Relaxed structures from a DFT study of CH3NH adsorbed on Si-terminated NbSi2(10-12)

They can include metastable forms and reference structures, such as a clean host or a free molecule. Learned potentials proposed many of the starting structures, and made any amorphous part.

A slab (CH4NNb27Si60), relaxed in rev-vdW-DF2 with the first 45 atoms held:
93
Lattice="14.3393 0 0 -4.658 10.7008 0 0 0 25" pbc="T T F"
Si 10.837 1.617 6
Si 6.56 2.243 6.037
Si -0.275 5.184 6
Si 9.787 5.81 6.037
Si 2.952 8.751 6
Si -1.325 9.377 6.037
Si 13.782 0.504 6.487
Si 2.67 4.071 6.487
Si 5.897 7.638 6.487
Nb 8.364 0.541 6.881
Si 4.105 1.081 6.863
Nb 11.592 4.108 6.881
Si 7.332 4.648 6.863
Nb 0.479 7.674 6.881
Si 10.559 8.215 6.863
Nb 0.284 2.986 7.313
Nb 3.511 6.553 7.313
Nb 6.738 10.12 7.313
Nb 1.702 0.082 7.744
Nb 4.929 3.648 7.744
Nb 8.156 7.215 7.744
Si 9.119 3.031 7.763
Si -1.993 6.598 7.763
Si 1.234 10.165 7.763
Si 12.238 1.901 8.138
Si 1.126 5.468 8.138
Si 4.353 9.035 8.138
Si 6.803 2.023 8.588
Si 2.526 2.649 8.626
Si 10.03 5.59 8.588
Si 5.753 6.216 8.626
Si -1.082 9.157 8.588
Si 8.981 9.783 8.626
Si 9.748 0.911 9.076
Si -1.364 4.478 9.076
Si 1.863 8.045 9.076
Nb 4.331 0.947 9.47
Si 0.071 1.487 9.451
Nb 7.558 4.514 9.47
Si 3.298 5.054 9.451
Nb 10.785 8.081 9.47
Si 6.525 8.621 9.451
Nb 10.589 3.393 9.901
Nb -0.523 6.96 9.901
Nb 2.704 10.526 9.901
Nb 12.005 0.492 10.314
Si 5.086 3.424 10.318
Nb 0.893 4.062 10.314
Si 8.306 6.988 10.318
Nb 4.118 7.625 10.307
Si -2.805 10.562 10.318
Si 8.218 2.304 10.714
Si 11.449 5.856 10.706
Si 0.326 9.444 10.716
Si 12.837 3.068 11.193
Si 1.721 6.626 11.159
Si 9.19 9.573 11.237
Si 4.951 10.197 11.179
Si 2.725 2.438 11.259
Si 5.955 5.996 11.252
Si 5.706 1.328 11.701
Si 8.929 4.894 11.712
Si -2.168 8.46 11.712
Nb 0.311 1.384 12.031
Nb 3.543 4.947 12.03
Nb 6.768 8.512 12.034
Si 10.455 1.885 12.213
Si -0.657 5.474 12.209
Si 2.556 9.031 12.192
Nb 3.344 0.212 12.4
Nb 6.577 3.769 12.406
Nb 9.785 7.355 12.409
Nb 7.956 0.867 12.86
Nb 11.183 4.417 12.851
Si 4.378 7.364 12.937
Nb 0.089 8.011 12.907
Si 12.282 0.193 12.958
Si 1.161 3.795 12.953
Si 4.21 2.631 13.206
Si 7.428 6.204 13.206
Si -3.721 9.803 13.215
Si 1.786 6.207 13.542
Si 12.753 2.532 13.581
Si 8.909 3.281 13.597
Si -2.324 6.766 13.569
Si 4.922 9.725 13.577
Si 1.014 10.461 13.606
N -1.244 7.609 14.756
H -1.634 8.518 15.031
H -0.461 5.861 15.652
C -0.782 6.868 15.953
H 0.074 7.384 16.408
H -1.593 6.772 16.693

A slab (CH4NNb27Si60), relaxed in rev-vdW-DF2 with the first 45 atoms held:
93
Lattice="14.3393 0 0 -4.658 10.7008 0 0 0 25" pbc="T T F"
Si 10.837 1.617 6
Si 6.56 2.243 6.037
Si -0.275 5.184 6
Si 9.787 5.81 6.037
Si 2.952 8.751 6
Si -1.325 9.377 6.037
Si 13.782 0.504 6.487
Si 2.67 4.071 6.487
Si 5.897 7.638 6.487
Nb 8.364 0.541 6.881
Si 4.105 1.081 6.863
Nb 11.592 4.108 6.881
Si 7.332 4.648 6.863
Nb 0.479 7.674 6.881
Si 10.559 8.215 6.863
Nb 0.284 2.986 7.313
Nb 3.511 6.553 7.313
Nb 6.738 10.12 7.313
Nb 1.702 0.082 7.744
Nb 4.929 3.648 7.744
Nb 8.156 7.215 7.744
Si 9.119 3.031 7.763
Si -1.993 6.598 7.763
Si 1.234 10.165 7.763
Si 12.238 1.901 8.138
Si 1.126 5.468 8.138
Si 4.353 9.035 8.138
Si 6.803 2.023 8.588
Si 2.526 2.649 8.626
Si 10.03 5.59 8.588
Si 5.753 6.216 8.626
Si -1.082 9.157 8.588
Si 8.981 9.783 8.626
Si 9.748 0.911 9.076
Si -1.364 4.478 9.076
Si 1.863 8.045 9.076
Nb 4.331 0.947 9.47
Si 0.071 1.487 9.451
Nb 7.558 4.514 9.47
Si 3.298 5.054 9.451
Nb 10.785 8.081 9.47
Si 6.525 8.621 9.451
Nb 10.589 3.393 9.901
Nb -0.523 6.96 9.901
Nb 2.704 10.526 9.901
Nb 12.007 0.494 10.312
Si 5.1 3.432 10.323
Nb 0.898 4.059 10.303
Si 8.311 6.992 10.319
Nb 4.122 7.626 10.304
Si -2.795 10.564 10.341
Si 8.221 2.302 10.711
Si 11.445 5.873 10.707
Si 0.338 9.44 10.705
Si 12.829 3.081 11.187
Si 5.958 5.993 11.249
Si 1.716 6.637 11.171
Si 9.186 9.565 11.232
Si 4.956 10.206 11.179
Si 2.724 2.416 11.275
Si 8.932 4.902 11.712
Si -2.182 8.478 11.709
Si 5.68 1.317 11.757
Nb 0.291 1.389 12.03
Nb 3.522 4.969 12.022
Nb 6.766 8.514 12.036
Si 10.468 1.899 12.21
Si -0.665 5.472 12.218
Si 2.61 9.011 12.174
Nb 6.593 3.765 12.424
Nb 9.807 7.347 12.403
Nb 3.361 0.194 12.482
Nb 7.968 0.883 12.866
Si 1.115 3.818 12.924
Nb 11.189 4.459 12.863
Si 4.398 7.357 12.945
Nb 0.08 8.013 12.857
Si 12.286 0.211 12.952
Si 4.244 2.773 13.199
Si 7.409 6.201 13.218
Si -3.748 9.78 13.223
Si 12.757 2.57 13.579
Si 8.925 3.29 13.59
Si 1.723 6.193 13.575
Si -2.198 6.873 13.603
Si 4.93 9.732 13.576
Si 1.117 10.318 13.567
N 3.405 1.641 14.348
H 2.414 1.92 14.4
H 4.979 1.173 15.692
C 3.894 1.344 15.712
H 3.407 0.436 16.096
H 3.684 2.189 16.387

A slab (CH4NNb27Si60), relaxed in rev-vdW-DF2 with the first 45 atoms held:
93
Lattice="14.3393 0 0 -4.658 10.7008 0 0 0 25" pbc="T T F"
Si 10.837 1.617 6
Si 6.56 2.243 6.037
Si -0.275 5.184 6
Si 9.787 5.81 6.037
Si 2.952 8.751 6
Si -1.325 9.377 6.037
Si 13.782 0.504 6.487
Si 2.67 4.071 6.487
Si 5.897 7.638 6.487
Nb 8.364 0.541 6.881
Si 4.105 1.081 6.863
Nb 11.592 4.108 6.881
Si 7.332 4.648 6.863
Nb 0.479 7.674 6.881
Si 10.559 8.215 6.863
Nb 0.284 2.986 7.313
Nb 3.511 6.553 7.313
Nb 6.738 10.12 7.313
Nb 1.702 0.082 7.744
Nb 4.929 3.648 7.744
Nb 8.156 7.215 7.744
Si 9.119 3.031 7.763
Si -1.993 6.598 7.763
Si 1.234 10.165 7.763
Si 12.238 1.901 8.138
Si 1.126 5.468 8.138
Si 4.353 9.035 8.138
Si 6.803 2.023 8.588
Si 2.526 2.649 8.626
Si 10.03 5.59 8.588
Si 5.753 6.216 8.626
Si -1.082 9.157 8.588
Si 8.981 9.783 8.626
Si 9.748 0.911 9.076
Si -1.364 4.478 9.076
Si 1.863 8.045 9.076
Nb 4.331 0.947 9.47
Si 0.071 1.487 9.451
Nb 7.558 4.514 9.47
Si 3.298 5.054 9.451
Nb 10.785 8.081 9.47
Si 6.525 8.621 9.451
Nb 10.589 3.393 9.901
Nb -0.523 6.96 9.901
Nb 2.704 10.526 9.901
Nb 12.004 0.491 10.307
Si 5.082 3.425 10.318
Nb 0.89 4.06 10.312
Si 8.313 6.99 10.317
Nb 4.121 7.63 10.316
Si -2.805 10.553 10.321
Si 8.212 2.309 10.713
Si 11.445 5.871 10.713
Si 0.336 9.423 10.707
Si 2.727 2.432 11.223
Si 12.837 3.063 11.179
Si 1.725 6.636 11.193
Si 4.949 10.197 11.166
Si 5.952 6.004 11.257
Si 9.182 9.563 11.255
Si 5.72 1.325 11.719
Si 8.932 4.895 11.702
Si -2.184 8.46 11.712
Nb 0.312 1.377 12.035
Nb 3.536 4.95 12.032
Nb 6.77 8.512 12.028
Si 10.443 1.897 12.19
Si -0.658 5.45 12.21
Si 2.565 9.043 12.203
Nb 3.339 0.221 12.418
Nb 6.575 3.776 12.396
Nb 9.804 7.336 12.406
Nb 0.068 7.981 12.848
Si 12.262 0.229 12.937
Nb 7.977 0.879 12.909
Nb 11.183 4.434 12.859
Si 1.171 3.757 12.955
Si 4.386 7.36 12.956
Si 4.141 2.668 13.194
Si 7.434 6.197 13.206
Si -3.68 9.77 13.21
Si 5.012 9.754 13.549
Si 12.809 2.595 13.576
Si 8.902 3.321 13.604
Si 1.632 6.093 13.581
Si -2.205 6.846 13.596
Si 0.908 10.326 13.587
N 6.719 0.341 14.792
H 2.594 10.278 15.223
H 5.799 2.155 15.382
C 6.332 1.312 15.841
H 7.236 1.702 16.329
H 5.675 0.843 16.59

A slab (CH4NNb27Si60), relaxed in rev-vdW-DF2 with the first 45 atoms held:
93
Lattice="14.3393 0 0 -4.658 10.7008 0 0 0 25" pbc="T T F"
Si 10.837 1.617 6
Si 6.56 2.243 6.037
Si -0.275 5.184 6
Si 9.787 5.81 6.037
Si 2.952 8.751 6
Si -1.325 9.377 6.037
Si 13.782 0.504 6.487
Si 2.67 4.071 6.487
Si 5.897 7.638 6.487
Nb 8.364 0.541 6.881
Si 4.105 1.081 6.863
Nb 11.592 4.108 6.881
Si 7.332 4.648 6.863
Nb 0.479 7.674 6.881
Si 10.559 8.215 6.863
Nb 0.284 2.986 7.313
Nb 3.511 6.553 7.313
Nb 6.738 10.12 7.313
Nb 1.702 0.082 7.744
Nb 4.929 3.648 7.744
Nb 8.156 7.215 7.744
Si 9.119 3.031 7.763
Si -1.993 6.598 7.763
Si 1.234 10.165 7.763
Si 12.238 1.901 8.138
Si 1.126 5.468 8.138
Si 4.353 9.035 8.138
Si 6.803 2.023 8.588
Si 2.526 2.649 8.626
Si 10.03 5.59 8.588
Si 5.753 6.216 8.626
Si -1.082 9.157 8.588
Si 8.981 9.783 8.626
Si 9.748 0.911 9.076
Si -1.364 4.478 9.076
Si 1.863 8.045 9.076
Nb 4.331 0.947 9.47
Si 0.071 1.487 9.451
Nb 7.558 4.514 9.47
Si 3.298 5.054 9.451
Nb 10.785 8.081 9.47
Si 6.525 8.621 9.451
Nb 10.589 3.393 9.901
Nb -0.523 6.96 9.901
Nb 2.704 10.526 9.901
Nb 12.006 0.493 10.305
Si 5.091 3.43 10.34
Nb 0.895 4.06 10.311
Si 8.328 6.997 10.32
Nb 4.126 7.625 10.299
Si -2.801 10.561 10.318
Si 8.222 2.305 10.708
Si 11.448 5.869 10.71
Si 0.334 9.438 10.707
Si 2.732 2.433 11.236
Si 12.842 3.073 11.179
Si 1.717 6.643 11.183
Si 9.185 9.563 11.248
Si 4.944 10.201 11.169
Si 5.941 5.978 11.278
Si 5.707 1.343 11.703
Si -2.177 8.471 11.708
Si 8.906 4.883 11.766
Nb 0.315 1.381 12.035
Nb 3.518 4.957 12.03
Nb 6.746 8.533 12.028
Si 10.504 1.87 12.162
Si -0.644 5.467 12.212
Si 2.557 9.04 12.209
Nb 3.356 0.213 12.401
Nb 9.825 7.337 12.41
Nb 6.59 3.761 12.484
Si 12.291 0.221 12.949
Nb 7.964 0.872 12.857
Si 1.166 3.789 12.95
Nb 11.198 4.451 12.867
Si 4.338 7.388 12.909
Nb 0.076 8.028 12.865
Si 4.155 2.643 13.217
Si 7.453 6.345 13.187
Si -3.698 9.768 13.214
Si 12.82 2.598 13.577
Si 9.03 3.143 13.568
Si 1.667 6.157 13.579
Si -2.188 6.862 13.591
Si 4.946 9.756 13.577
Si 1.029 10.442 13.602
N 6.883 5.139 14.419
H 7.723 4.771 14.889
H 4.927 5.712 15.001
C 5.868 5.395 15.466
H 5.682 4.465 16.023
H 6.206 6.179 16.162
